Relaxed structures from a DFT study of interstitial N at the coincidence interface of Si-terminated CoSi2(111) with Ta-terminated WC-type TaN(0001)

They can include metastable forms and reference structures, such as a clean host or a free molecule. Learned potentials proposed many of the starting structures, and made any amorphous part.

A periodic cell (Co35N37Si70Ta48), relaxed in r2SCAN with the first 45 atoms held:
190
Lattice="9.3964 3.255 0 -7.5171 6.51 0 -0.1639 0.9145 26.5371" pbc="T T T"
Si 1.687 0.742 0.128
Si -0.131 4.011 0.103
Si 3.576 4.045 0.129
Si 7.318 3.988 0.099
Si -3.946 4.058 0.101
Si -2.024 7.272 0.135
Si 1.707 7.274 0.096
N 1.868 2.199 21.622
N -0.972 2.737 21.575
N 6.531 3.838 21.599
N 3.727 4.382 21.619
N 0.939 4.903 21.608
N -1.88 5.462 21.583
N -4.708 6.033 21.604
N 5.61 6.568 21.572
N -2.832 8.194 21.626
N 2.803 7.103 21.67
N -0.011 7.632 21.677
N 1.852 9.805 21.669
Ta 0.573 3.221 23.025
Ta 5.259 4.99 23.018
Ta -3.072 6.56 23.031
Ta -2.212 3.837 23.082
Ta 8.086 4.396 23.073
Ta 2.438 5.461 23.113
Ta -0.325 5.97 23.085
Ta -5.94 7.055 23.11
Ta 4.397 7.661 23.074
Ta -1.253 8.77 23.114
Ta 3.425 2.756 23.169
Ta 1.547 8.18 23.328
Si 5.187 3.729 25.204
Si 1.699 3.808 25.207
Si 3.328 7.011 25.234
Si -0.369 7.232 25.238
Si -4.138 7.261 25.209
Si 1.672 10.322 25.232
Si -2.219 3.852 25.54
Co -0.35 2.758 25.626
Co -2.204 6.015 25.647
Co 5.301 6.028 25.629
Co -5.937 5.936 25.697
Co 1.456 6.027 25.702
Co -0.284 9.345 25.703
Co 3.421 2.764 26.134
Si -0.217 1.855 1.569
Si -2.085 5.121 1.579
Si 1.66 5.122 1.585
Si 5.419 5.13 1.572
Si -0.205 8.38 1.586
Si 3.545 8.365 1.583
Si 3.53 1.871 1.788
Co -3.975 4.037 2.345
Co -0.224 4.027 2.342
Co 7.293 4.045 2.337
Co 1.658 7.289 2.349
Co 1.622 0.759 2.377
Co 3.538 4.079 2.379
Co -2.069 7.275 2.378
Si -2.109 2.954 3.14
Si 1.64 2.957 3.148
Si 5.419 2.963 3.138
Si -3.986 6.199 3.149
Si -0.207 6.188 3.148
Si 1.625 9.452 3.148
Si 3.532 6.235 3.156
Si 1.596 0.805 4.678
Si -4.039 4.055 4.664
Si -0.285 4.052 4.66
Si 3.475 4.067 4.68
Si 7.243 4.063 4.654
Si -2.155 7.312 4.681
Si 1.598 7.307 4.669
Co -2.169 2.974 5.436
Co 1.589 2.983 5.432
Co 5.36 2.986 5.418
Co -4.041 6.229 5.433
Co -0.287 6.215 5.441
Co 3.469 6.228 5.45
Co 1.593 9.484 5.432
Si -0.294 1.894 6.193
Si 3.472 1.896 6.164
Si -2.173 5.141 6.213
Si 1.583 5.149 6.229
Si 5.345 5.152 6.218
Si -0.29 8.395 6.172
Si 3.469 8.401 6.186
Si -2.245 3.001 7.727
Si 1.508 3.018 7.72
Si 5.304 3.02 7.7
Si -0.343 6.235 7.741
Si 3.419 6.219 7.739
Si -4.083 6.26 7.716
Si 1.54 9.498 7.72
Co 3.413 1.973 8.447
Co -0.386 1.931 8.509
Co -2.23 5.148 8.539
Co -0.367 8.424 8.454
Co 3.439 8.383 8.487
Co 1.529 5.164 8.565
Co 5.293 5.16 8.553
Si -5.977 7.337 9.094
Si -2.268 7.342 9.221
Si 1.518 7.352 9.248
Si -4.103 4.061 9.318
Si -0.355 4.091 9.338
Si 3.402 4.112 9.332
Si 7.164 4.066 9.294
Si 3.353 1.988 10.697
Si -0.464 8.444 10.666
Si 3.387 8.403 10.727
Si -0.369 1.925 10.753
Si -2.309 5.133 10.788
Si 1.495 5.193 10.834
Si 5.281 5.162 10.818
Co -5.996 7.348 11.3
Co -2.407 7.341 11.544
Co 1.422 7.451 11.56
Co 7.112 3.944 11.759
Co -4.015 3.997 11.838
Co -0.354 4.122 11.806
Co 3.385 4.221 11.82
Si -0.538 6.315 11.968
Si 5.15 2.977 12.133
Si -2.144 2.794 12.196
Si 1.6 2.873 12.215
Si -4.332 6.251 12.224
Si 3.36 6.434 12.238
Si 1.676 9.637 12.218
N 0.167 7.419 13.177
Ta 5.353 4.932 14.148
Ta 3.445 2.76 14.29
Ta 8.127 4.375 14.322
Ta -5.959 7.124 14.267
Ta -1.185 8.662 14.29
Ta -2.178 3.898 14.401
Ta 2.532 5.395 14.398
Ta -3.087 6.566 14.389
Ta 4.432 7.657 14.354
Ta 1.623 8.104 14.389
Ta 0.584 3.308 14.453
Ta -0.271 5.921 14.507
N 1.888 2.204 15.809
N 6.579 3.829 15.75
N 3.777 4.356 15.784
N -4.685 6.024 15.806
N 5.634 6.547 15.795
N 2.847 7.068 15.844
N -2.792 8.185 15.806
N 1.883 9.797 15.798
N -0.962 2.742 15.854
N 0.952 4.897 15.922
N -1.865 5.478 15.899
N 0.031 7.627 15.868
Ta 5.328 4.914 17.22
Ta 3.455 2.745 17.25
Ta 0.629 3.277 17.298
Ta -2.198 3.829 17.279
Ta 8.141 4.37 17.253
Ta 2.518 5.457 17.288
Ta -0.305 6.003 17.327
Ta -3.13 6.556 17.275
Ta -5.949 7.087 17.251
Ta 4.387 7.633 17.265
Ta 1.577 8.176 17.293
Ta -1.246 8.721 17.257
N 1.885 2.198 18.72
N -0.951 2.738 18.722
N 6.569 3.834 18.702
N 3.759 4.372 18.712
N 0.947 4.916 18.744
N -1.884 5.463 18.734
N -4.705 6.01 18.715
N 5.628 6.544 18.705
N 2.816 7.093 18.742
N 0.003 7.643 18.746
N -2.819 8.185 18.72
N 1.875 9.8 18.73
Ta 5.309 4.92 20.148
Ta 3.436 2.752 20.183
Ta 0.62 3.287 20.169
Ta -2.205 3.835 20.161
Ta 8.126 4.369 20.171
Ta 2.5 5.467 20.193
Ta -0.314 6.008 20.194
Ta -3.142 6.557 20.166
Ta -5.965 7.091 20.183
Ta 4.37 7.644 20.174
Ta 1.556 8.179 20.234
Ta -1.263 8.72 20.185

A periodic cell (Co35N37Si70Ta48), relaxed in r2SCAN with the first 45 atoms held:
190
Lattice="9.3964 3.255 0 -7.5171 6.51 0 -0.1639 0.9145 26.5371" pbc="T T T"
Si 1.687 0.742 0.128
Si -0.131 4.011 0.103
Si 3.576 4.045 0.129
Si 7.318 3.988 0.099
Si -3.946 4.058 0.101
Si -2.024 7.272 0.135
Si 1.707 7.274 0.096
N 1.868 2.199 21.622
N -0.972 2.737 21.575
N 6.531 3.838 21.599
N 3.727 4.382 21.619
N 0.939 4.903 21.608
N -1.88 5.462 21.583
N -4.708 6.033 21.604
N 5.61 6.568 21.572
N -2.832 8.194 21.626
N 2.803 7.103 21.67
N -0.011 7.632 21.677
N 1.852 9.805 21.669
Ta 0.573 3.221 23.025
Ta 5.259 4.99 23.018
Ta -3.072 6.56 23.031
Ta -2.212 3.837 23.082
Ta 8.086 4.396 23.073
Ta 2.438 5.461 23.113
Ta -0.325 5.97 23.085
Ta -5.94 7.055 23.11
Ta 4.397 7.661 23.074
Ta -1.253 8.77 23.114
Ta 3.425 2.756 23.169
Ta 1.547 8.18 23.328
Si 5.187 3.729 25.204
Si 1.699 3.808 25.207
Si 3.328 7.011 25.234
Si -0.369 7.232 25.238
Si -4.138 7.261 25.209
Si 1.672 10.322 25.232
Si -2.219 3.852 25.54
Co -0.35 2.758 25.626
Co -2.204 6.015 25.647
Co 5.301 6.028 25.629
Co -5.937 5.936 25.697
Co 1.456 6.027 25.702
Co -0.284 9.345 25.703
Co 3.421 2.764 26.134
Si -0.156 1.819 1.571
Si -5.788 5.077 1.581
Si -2.017 5.086 1.576
Si 1.721 5.085 1.584
Si 5.483 5.093 1.571
Si -0.141 8.345 1.585
Si 3.618 1.818 1.789
Co -3.896 3.997 2.339
Co -0.147 3.985 2.345
Co 7.366 4.003 2.341
Co 1.734 7.246 2.346
Co 1.698 0.718 2.375
Co 3.614 4.028 2.376
Co -1.985 7.231 2.385
Si -2.022 2.907 3.143
Si 1.73 2.904 3.148
Si -3.896 6.15 3.148
Si 3.624 6.186 3.136
Si 1.71 9.402 3.148
Si 5.508 2.912 3.152
Si -0.116 6.14 3.155
Si -3.87 3.968 4.653
Si -0.118 3.963 4.663
Si 3.647 3.96 4.68
Si 7.398 3.971 4.659
Si -5.756 7.208 4.677
Si -1.985 7.219 4.688
Si 1.761 7.215 4.663
Co -1.998 2.885 5.44
Co 1.769 2.866 5.432
Co 5.534 2.878 5.44
Co -3.859 6.13 5.433
Co -0.111 6.128 5.447
Co 3.656 6.13 5.419
Co 1.755 9.379 5.433
Si -0.116 1.788 6.177
Si 3.658 1.786 6.201
Si -1.98 5.042 6.229
Si 1.776 5.04 6.173
Si 5.535 5.041 6.218
Si -0.109 8.292 6.221
Si 3.653 8.298 6.167
Si 1.792 2.843 7.719
Si -1.99 2.862 7.734
Si 5.574 2.862 7.725
Si -3.806 6.115 7.721
Si -0.089 6.103 7.744
Si 3.693 6.084 7.704
Si 1.793 9.331 7.72
Co -0.13 1.748 8.477
Co 3.719 1.778 8.509
Co 1.818 5.021 8.456
Co 3.731 8.237 8.455
Co -0.093 8.268 8.545
Co -1.958 5.013 8.567
Co 5.551 5.01 8.551
Si -5.719 7.179 9.092
Si -0.057 3.919 9.248
Si 1.826 7.199 9.225
Si -3.804 3.907 9.334
Si 3.672 3.922 9.299
Si 7.415 3.917 9.316
Si -1.949 7.169 9.346
Si -0.09 1.729 10.717
Si 1.868 5.049 10.671
Si 3.765 8.209 10.706
Si 3.685 1.712 10.751
Si -1.922 4.979 10.839
Si 5.553 4.966 10.815
Si -0.076 8.292 10.79
Co -5.723 7.113 11.296
Co 0.07 3.896 11.558
Co 1.891 7.259 11.551
Co -3.71 3.804 11.821
Co 7.308 3.821 11.82
Co 3.578 3.962 11.767
Co -1.939 7.092 11.82
Si 0.069 6.174 12.004
Si 3.725 6.14 12.137
Si 1.826 2.574 12.213
Si -1.769 2.717 12.24
Si 5.343 2.803 12.191
Si -4.009 6.03 12.215
Si 1.89 9.466 12.229
N 0.655 4.95 13.175
Ta 5.296 4.929 14.151
Ta 3.431 2.804 14.318
Ta 8.115 4.368 14.349
Ta 2.407 5.474 14.286
Ta -5.939 7.128 14.265
Ta 4.368 7.673 14.293
Ta 0.509 3.329 14.379
Ta -2.293 3.886 14.409
Ta 1.536 8.171 14.385
Ta -1.229 8.709 14.4
Ta -0.433 6.049 14.516
Ta -3.12 6.609 14.461
N 3.726 4.407 15.749
N 1.848 2.237 15.79
N -0.998 2.763 15.838
N 6.551 3.866 15.794
N -4.733 6.031 15.812
N 5.58 6.569 15.787
N 2.785 7.094 15.805
N 1.86 9.811 15.805
N 0.896 4.927 15.864
N -1.93 5.491 15.928
N -0.017 7.645 15.904
N -2.837 8.226 15.858
Ta 5.288 4.939 17.221
Ta 3.414 2.774 17.253
Ta 0.595 3.301 17.274
Ta -2.232 3.846 17.281
Ta 8.113 4.392 17.263
Ta 2.479 5.477 17.256
Ta -0.344 6.022 17.329
Ta -3.173 6.574 17.302
Ta -5.984 7.109 17.251
Ta 4.345 7.647 17.251
Ta 1.543 8.19 17.29
Ta -1.281 8.744 17.29
N 1.857 2.215 18.717
N -0.972 2.754 18.72
N 6.545 3.853 18.709
N 3.73 4.393 18.706
N 0.923 4.929 18.729
N -1.909 5.472 18.741
N -4.736 6.019 18.717
N 5.599 6.559 18.705
N 2.791 7.103 18.732
N -2.848 8.201 18.732
N 1.854 9.811 18.731
N -0.018 7.653 18.756
Ta 5.294 4.929 20.148
Ta 3.421 2.761 20.184
Ta 0.607 3.295 20.163
Ta -2.219 3.841 20.162
Ta 8.114 4.377 20.173
Ta 2.486 5.474 20.184
Ta -0.325 6.014 20.195
Ta -3.156 6.562 20.172
Ta -5.978 7.098 20.183
Ta 4.355 7.649 20.171
Ta 1.545 8.185 20.234
Ta -1.275 8.727 20.193

A periodic cell (Co35N37Si70Ta48), relaxed in r2SCAN with the first 45 atoms held:
190
Lattice="9.3964 3.255 0 -7.5171 6.51 0 -0.1639 0.9145 26.5371" pbc="T T T"
Si 1.687 0.742 0.128
Si -0.131 4.011 0.103
Si 3.576 4.045 0.129
Si 7.318 3.988 0.099
Si -3.946 4.058 0.101
Si -2.024 7.272 0.135
Si 1.707 7.274 0.096
N 1.868 2.199 21.622
N -0.972 2.737 21.575
N 6.531 3.838 21.599
N 3.727 4.382 21.619
N 0.939 4.903 21.608
N -1.88 5.462 21.583
N -4.708 6.033 21.604
N 5.61 6.568 21.572
N -2.832 8.194 21.626
N 2.803 7.103 21.67
N -0.011 7.632 21.677
N 1.852 9.805 21.669
Ta 0.573 3.221 23.025
Ta 5.259 4.99 23.018
Ta -3.072 6.56 23.031
Ta -2.212 3.837 23.082
Ta 8.086 4.396 23.073
Ta 2.438 5.461 23.113
Ta -0.325 5.97 23.085
Ta -5.94 7.055 23.11
Ta 4.397 7.661 23.074
Ta -1.253 8.77 23.114
Ta 3.425 2.756 23.169
Ta 1.547 8.18 23.328
Si 5.187 3.729 25.204
Si 1.699 3.808 25.207
Si 3.328 7.011 25.234
Si -0.369 7.232 25.238
Si -4.138 7.261 25.209
Si 1.672 10.322 25.232
Si -2.219 3.852 25.54
Co -0.35 2.758 25.626
Co -2.204 6.015 25.647
Co 5.301 6.028 25.629
Co -5.937 5.936 25.697
Co 1.456 6.027 25.702
Co -0.284 9.345 25.703
Co 3.421 2.764 26.134
Si -0.146 1.854 1.57
Si -5.781 5.111 1.581
Si -2.01 5.118 1.575
Si 1.729 5.121 1.582
Si 5.49 5.128 1.569
Si -0.136 8.379 1.583
Si 3.631 1.866 1.789
Co -3.889 4.038 2.337
Co -0.137 4.025 2.342
Co 7.376 4.044 2.339
Co 1.74 7.29 2.345
Co 1.713 0.761 2.371
Co 3.623 4.075 2.375
Co -1.977 7.269 2.385
Si -2.012 2.955 3.135
Si 1.742 2.953 3.144
Si 5.518 2.959 3.144
Si -3.886 6.198 3.148
Si 3.63 6.236 3.136
Si 1.723 9.452 3.144
Si -0.106 6.186 3.152
Si 1.783 0.791 4.674
Si -0.094 4.048 4.658
Si -3.857 4.055 4.653
Si 3.668 4.054 4.675
Si 7.418 4.061 4.656
Si -1.966 7.305 4.686
Si 1.774 7.303 4.66
Co -1.977 2.983 5.428
Co 1.797 2.966 5.427
Co 5.555 2.972 5.428
Co -3.843 6.222 5.436
Co -0.092 6.212 5.446
Co 3.663 6.226 5.417
Co 1.778 9.476 5.429
Si -0.093 1.89 6.156
Si 3.682 1.886 6.197
Si -5.726 5.139 6.167
Si -1.963 5.142 6.234
Si 1.795 5.138 6.197
Si 5.551 5.147 6.19
Si -0.087 8.389 6.203
Si -1.96 3.011 7.724
Si 1.852 2.995 7.713
Si 5.604 2.996 7.711
Si -0.059 6.216 7.738
Si 3.694 6.226 7.7
Si -3.783 6.253 7.721
Si 1.822 9.489 7.717
Co -0.058 1.952 8.443
Co 3.755 1.921 8.509
Co 1.836 5.151 8.505
Co 5.561 5.164 8.499
Co -0.058 8.382 8.515
Co 3.751 8.385 8.456
Co -1.933 5.165 8.579
Si -5.694 7.328 9.099
Si 7.485 4.08 9.183
Si 1.861 7.327 9.235
Si -3.781 4.064 9.323
Si -0.042 4.101 9.324
Si 3.701 4.072 9.306
Si -1.924 7.321 9.342
Si -0.033 1.932 10.685
Si 3.687 1.881 10.748
Si 5.593 5.175 10.736
Si -0.01 8.421 10.747
Si 3.782 8.39 10.703
Si 1.872 5.174 10.761
Si -1.911 5.183 10.85
Co -5.704 7.331 11.311
Co 7.497 4.077 11.454
Co 1.977 7.368 11.553
Co 3.68 4.075 11.76
Co 0.02 4.227 11.761
Co -3.672 3.983 11.855
Co -1.991 7.285 11.92
Si 5.507 2.97 12.044
Si 0.131 6.462 12.145
Si -1.699 2.896 12.19
Si 1.814 2.868 12.207
Si -4.055 6.214 12.224
Si 3.794 6.246 12.155
Si 1.93 9.571 12.199
N 6.587 3.768 13.163
Ta 3.416 2.776 14.316
Ta 8.097 4.34 14.348
Ta 5.255 4.933 14.267
Ta 2.409 5.449 14.251
Ta -5.948 7.12 14.268
Ta 4.364 7.669 14.321
Ta 1.538 8.112 14.34
Ta 0.527 3.299 14.383
Ta -2.255 3.875 14.417
Ta -1.253 8.656 14.438
Ta -0.412 5.971 14.455
Ta -3.115 6.552 14.474
N 1.848 2.215 15.792
N -1.001 2.731 15.837
N 6.534 3.838 15.827
N 3.712 4.378 15.76
N -4.738 6.015 15.827
N 5.574 6.555 15.814
N 2.779 7.07 15.792
N 1.852 9.789 15.79
N 0.897 4.898 15.851
N -1.932 5.455 15.924
N -0.031 7.616 15.882
N -2.844 8.187 15.869
Ta 5.281 4.923 17.245
Ta 2.471 5.459 17.25
Ta 3.411 2.753 17.258
Ta 0.593 3.283 17.27
Ta -2.235 3.823 17.288
Ta 8.111 4.37 17.268
Ta -0.342 5.999 17.311
Ta -3.174 6.553 17.306
Ta -5.989 7.089 17.252
Ta 4.339 7.631 17.258
Ta 1.537 8.172 17.276
Ta -1.283 8.718 17.3
N 1.854 2.203 18.717
N -0.972 2.741 18.721
N 6.544 3.838 18.718
N 3.723 4.379 18.711
N 0.92 4.917 18.724
N -1.906 5.46 18.738
N -4.739 6.006 18.721
N 5.596 6.548 18.713
N 2.785 7.091 18.728
N -2.851 8.186 18.737
N 1.851 9.795 18.73
N -0.018 7.635 18.751
Ta 3.419 2.754 20.186
Ta 0.606 3.289 20.163
Ta -2.219 3.835 20.163
Ta 8.114 4.37 20.175
Ta 5.292 4.922 20.154
Ta 2.484 5.468 20.183
Ta -0.326 6.006 20.191
Ta -3.157 6.555 20.173
Ta -5.98 7.091 20.183
Ta 4.353 7.643 20.174
Ta 1.544 8.177 20.231
Ta -1.275 8.719 20.195

A periodic cell (Co35N37Si70Ta48), relaxed in r2SCAN with the first 45 atoms held:
190
Lattice="9.3964 3.255 0 -7.5171 6.51 0 -0.1639 0.9145 26.5371" pbc="T T T"
Si 1.687 0.742 0.128
Si -0.131 4.011 0.103
Si 3.576 4.045 0.129
Si 7.318 3.988 0.099
Si -3.946 4.058 0.101
Si -2.024 7.272 0.135
Si 1.707 7.274 0.096
N 1.868 2.199 21.622
N -0.972 2.737 21.575
N 6.531 3.838 21.599
N 3.727 4.382 21.619
N 0.939 4.903 21.608
N -1.88 5.462 21.583
N -4.708 6.033 21.604
N 5.61 6.568 21.572
N -2.832 8.194 21.626
N 2.803 7.103 21.67
N -0.011 7.632 21.677
N 1.852 9.805 21.669
Ta 0.573 3.221 23.025
Ta 5.259 4.99 23.018
Ta -3.072 6.56 23.031
Ta -2.212 3.837 23.082
Ta 8.086 4.396 23.073
Ta 2.438 5.461 23.113
Ta -0.325 5.97 23.085
Ta -5.94 7.055 23.11
Ta 4.397 7.661 23.074
Ta -1.253 8.77 23.114
Ta 3.425 2.756 23.169
Ta 1.547 8.18 23.328
Si 5.187 3.729 25.204
Si 1.699 3.808 25.207
Si 3.328 7.011 25.234
Si -0.369 7.232 25.238
Si -4.138 7.261 25.209
Si 1.672 10.322 25.232
Si -2.219 3.852 25.54
Co -0.35 2.758 25.626
Co -2.204 6.015 25.647
Co 5.301 6.028 25.629
Co -5.937 5.936 25.697
Co 1.456 6.027 25.702
Co -0.284 9.345 25.703
Co 3.421 2.764 26.134
Si -0.186 1.786 1.569
Si -2.047 5.054 1.576
Si 1.694 5.051 1.585
Si 5.455 5.061 1.571
Si -0.171 8.311 1.586
Si 3.577 8.301 1.581
Si 3.575 1.77 1.79
Co -0.18 3.947 2.342
Co -3.934 3.961 2.339
Co 7.33 3.963 2.339
Co 1.698 7.207 2.347
Co 1.657 0.678 2.379
Co 3.583 3.986 2.374
Co -2.023 7.191 2.388
Si -2.063 2.865 3.127
Si 1.692 2.861 3.148
Si 3.582 6.142 3.135
Si 5.466 2.864 3.155
Si -3.942 6.106 3.155
Si -0.158 6.095 3.152
Si 1.667 9.356 3.151
Si -3.952 3.891 4.653
Si -0.189 3.878 4.658
Si 3.581 3.875 4.683
Si 7.324 3.883 4.654
Si -5.838 7.125 4.678
Si -2.062 7.124 4.692
Si 1.688 7.13 4.663
Co -2.083 2.797 5.413
Co 1.698 2.784 5.433
Co 5.464 2.78 5.447
Co -3.956 6.045 5.443
Co -0.182 6.03 5.444
Co 3.573 6.043 5.421
Co 1.669 9.285 5.437
Si -0.199 1.702 6.136
Si 3.576 1.696 6.206
Si -2.072 4.949 6.204
Si 1.696 4.945 6.2
Si 5.447 4.947 6.199
Si -0.194 8.183 6.235
Si 3.561 8.2 6.199
Si -2.108 2.73 7.709
Si 1.68 2.714 7.717
Si 5.47 2.712 7.732
Si -3.957 5.971 7.731
Si -0.2 5.963 7.736
Si 3.566 5.956 7.709
Si 1.672 9.168 7.721
Co -0.255 1.58 8.409
Co 3.602 1.638 8.518
Co -2.088 4.882 8.521
Co 1.693 4.893 8.508
Co 5.429 4.878 8.517
Co 3.558 8.089 8.517
Co -0.194 8.098 8.571
Si -5.848 7.052 9.104
Si -0.194 3.748 9.186
Si 7.279 3.747 9.294
Si -3.955 3.785 9.302
Si 3.545 3.785 9.28
Si -2.064 7.024 9.341
Si 1.682 7.027 9.334
Si -0.238 1.48 10.633
Si -2.094 4.832 10.771
Si 1.689 4.807 10.751
Si 5.363 4.802 10.756
Si -0.194 8.05 10.835
Si -3.939 8.079 10.758
Si 3.547 8.08 10.77
Co -5.841 6.999 11.321
Co -0.151 3.587 11.445
Co 7.165 3.645 11.738
Co -3.904 3.738 11.723
Co 3.504 3.845 11.742
Co -2.006 6.928 11.842
Co 1.668 7.066 11.892
Si -2.126 2.527 11.989
Si -0.1 5.702 12.061
Si 1.762 2.511 12.211
Si 5.235 2.647 12.212
Si -4.099 5.948 12.238
Si 3.618 6.011 12.172
Si 1.749 9.372 12.251
N -0.93 2.919 13.166
Ta 5.306 4.941 14.152
Ta 3.433 2.814 14.336
Ta 8.145 4.41 14.33
Ta -5.933 7.123 14.256
Ta 4.375 7.666 14.289
Ta 0.57 3.381 14.388
Ta -2.244 3.947 14.374
Ta 2.442 5.481 14.352
Ta -3.087 6.644 14.426
Ta -1.21 8.744 14.409
Ta -0.331 6.129 14.452
Ta 1.554 8.18 14.451
N 1.863 2.251 15.796
N -0.969 2.8 15.835
N 6.574 3.891 15.789
N 3.749 4.418 15.778
N -4.712 6.044 15.791
N 5.612 6.581 15.764
N 2.809 7.107 15.841
N 1.872 9.844 15.813
N 0.914 4.963 15.874
N -1.904 5.51 15.892
N 0.006 7.687 15.918
N -2.821 8.244 15.855
Ta 5.311 4.955 17.219
Ta -5.965 7.125 17.247
Ta 4.368 7.664 17.249
Ta 3.43 2.787 17.261
Ta 0.612 3.322 17.275
Ta -2.216 3.869 17.269
Ta 8.13 4.412 17.259
Ta 2.497 5.493 17.273
Ta -0.328 6.039 17.312
Ta -3.153 6.587 17.287
Ta 1.562 8.213 17.311
Ta -1.267 8.761 17.294
N 1.868 2.225 18.718
N -0.961 2.769 18.715
N 6.558 3.867 18.711
N 3.743 4.402 18.71
N 0.93 4.943 18.732
N -1.895 5.486 18.732
N -4.721 6.03 18.713
N 5.614 6.572 18.702
N 2.806 7.116 18.738
N -2.836 8.209 18.732
N 1.866 9.828 18.735
N -0.009 7.662 18.757
Ta 5.301 4.936 20.148
Ta 3.427 2.766 20.185
Ta 0.613 3.302 20.163
Ta -2.212 3.848 20.157
Ta 8.12 4.384 20.172
Ta 2.492 5.48 20.188
Ta -0.32 6.02 20.192
Ta -3.149 6.568 20.168
Ta -5.971 7.104 20.182
Ta 4.364 7.656 20.171
Ta 1.551 8.191 20.238
Ta -1.269 8.732 20.194
